Relaxed surfaces of CsScO2 (R-3m)

Miller indices refer to the conventional cell with roughly a = 3.3 Å, c = 20.1 Å. A slab's termination, or an adsorbate's site, needn't be the most stable one. Unless it was free, the lattice is the bulk crystal's, which may come from another functional.

A (0001) slab (4 Cs, 8 O and 4 Sc atoms), relaxed in r2SCAN:
16
Lattice="3.3331 0 0 0 5.7732 0 0 0 29.8033" pbc="T T F"
Cs 0 0.153 8.488
O 0 1.897 10.541
O 1.667 4.876 10.458
Sc 0 3.823 11.474
Sc 1.667 0.992 11.597
O 1.667 2.923 12.556
O 0 5.768 12.608
Cs 1.667 4.805 14.805
Cs 0 1.93 14.999
O 1.667 0.967 17.195
O 0 3.812 17.247
Sc 0 5.743 18.206
Sc 1.667 2.912 18.33
O 0 1.859 19.345
O 1.667 4.838 19.262
Cs 1.667 0.809 21.315

A (11-26) slab (7 Cs, 14 O and 7 Sc atoms), relaxed in r2SCAN with the first 10 atoms held:
28
Lattice="5.7732 0 0 1.9244 7.4937 0 0 0 26.2665" pbc="T T F"
Cs 4.811 2.305 11.641
Sc 5.773 6.052 11.641
O 1.924 6.989 12.106
O 6.735 4.373 12.668
Cs 1.924 1.564 13.133
Sc 2.887 5.31 13.133
O 4.811 6.247 13.599
O 3.849 3.632 14.161
Cs 4.811 0.822 14.626
Sc 5.773 4.569 14.626
Cs 4.717 4.284 7.335
O 3.827 6.727 8.429
O 4.22 1.883 8.657
Sc 3.613 0.069 8.987
Cs 1.792 3.129 9.495
O 6.736 6.057 9.693
Sc 2.949 6.55 10.269
O 2.775 0.193 10.81
O 3.837 5.039 11.195
O 1.936 5.582 15.072
O 1.074 2.934 15.457
Sc 2.824 4.07 15.997
O 4.81 4.564 16.574
Cs 3.981 7.492 16.772
Sc 6.009 3.058 17.28
O 5.402 1.245 17.609
O 1.947 3.894 17.838
Cs 6.83 6.337 18.931

A (1 0 -1 10) slab (7 Cs, 14 O and 7 Sc atoms), relaxed in r2SCAN:
28
Lattice="3.3331 0 0 0 11.7315 0 0 0 26.9038" pbc="T T F"
Cs 0 5.125 7.444
O 0 2.678 8.372
Sc 1.667 1.334 8.854
O 0 0.019 8.978
Cs 1.667 9.053 9.527
O 1.667 4.975 9.803
Sc 0 3.642 10.307
O 1.667 2.249 10.638
O 0 7.419 11.417
Sc 1.667 6.045 11.716
Cs 0 11.45 11.832
O 0 4.645 12.104
O 1.667 9.597 13.232
Cs 1.667 2.368 13.452
Sc 0 8.233 13.452
O 1.667 6.869 13.672
O 0 0.09 14.8
Cs 0 5.016 15.072
Sc 1.667 10.422 15.188
O 0 9.047 15.487
O 1.667 2.486 16.265
Sc 0 1.093 16.596
O 1.667 11.491 17.101
Cs 1.667 7.414 17.376
O 0 4.716 17.925
Sc 1.667 3.401 18.049
O 0 2.057 18.532
Cs 0 11.342 19.46

A (10-17) slab (14 Cs, 28 O and 14 Sc atoms), relaxed in r2SCAN with the first 18 atoms held:
56
Lattice="3.3331 0 0 0 19.0169 0 0 0 30.7665" pbc="T T F"
Cs 1.667 2.045 13.346
Cs 0 11.553 13.346
O 1.667 9.241 14.303
O 0 18.75 14.303
O 1.667 6.401 14.426
Sc 0 7.821 14.364
O 0 15.91 14.426
Sc 1.667 17.33 14.364
Cs 0 4.089 15.383
Cs 1.667 13.598 15.383
O 1.667 1.778 16.34
O 0 11.286 16.34
Sc 0 0.358 16.402
Sc 1.667 9.866 16.402
O 0 8.446 16.464
O 1.667 17.954 16.464
Cs 1.667 6.134 17.421
Cs 0 15.643 17.421
Cs 0 5.896 7.983
O 0 3.301 8.397
O 0 0.58 8.502
Sc 1.667 1.883 8.601
Cs 1.667 16.73 8.674
O 1.667 5.255 10.258
O 0 14.848 10.259
O 1.667 2.425 10.538
Sc 0 3.855 10.475
O 0 12.1 10.52
Sc 1.667 13.374 10.572
Cs 1.667 9.276 10.886
Cs 0 18.847 11.206
Sc 1.667 5.906 12.345
O 0 7.294 12.276
O 1.667 16.757 12.291
O 0 4.469 12.448
Sc 0 15.421 12.353
O 1.667 13.963 12.466
O 0 3.71 18.319
O 1.667 13.233 18.3
Sc 1.667 2.273 18.421
Sc 0 11.775 18.413
O 0 0.885 18.49
O 1.667 10.439 18.476
Cs 0 8.349 19.561
Cs 1.667 17.92 19.88
O 1.667 5.754 20.228
Sc 1.667 13.822 20.194
O 0 15.096 20.246
Sc 0 4.324 20.292
O 1.667 2.924 20.508
O 0 12.348 20.508
Cs 1.667 10.466 22.093
Sc 1.667 6.296 22.165
O 0 7.599 22.265
O 0 4.878 22.369
Cs 0 2.283 22.784
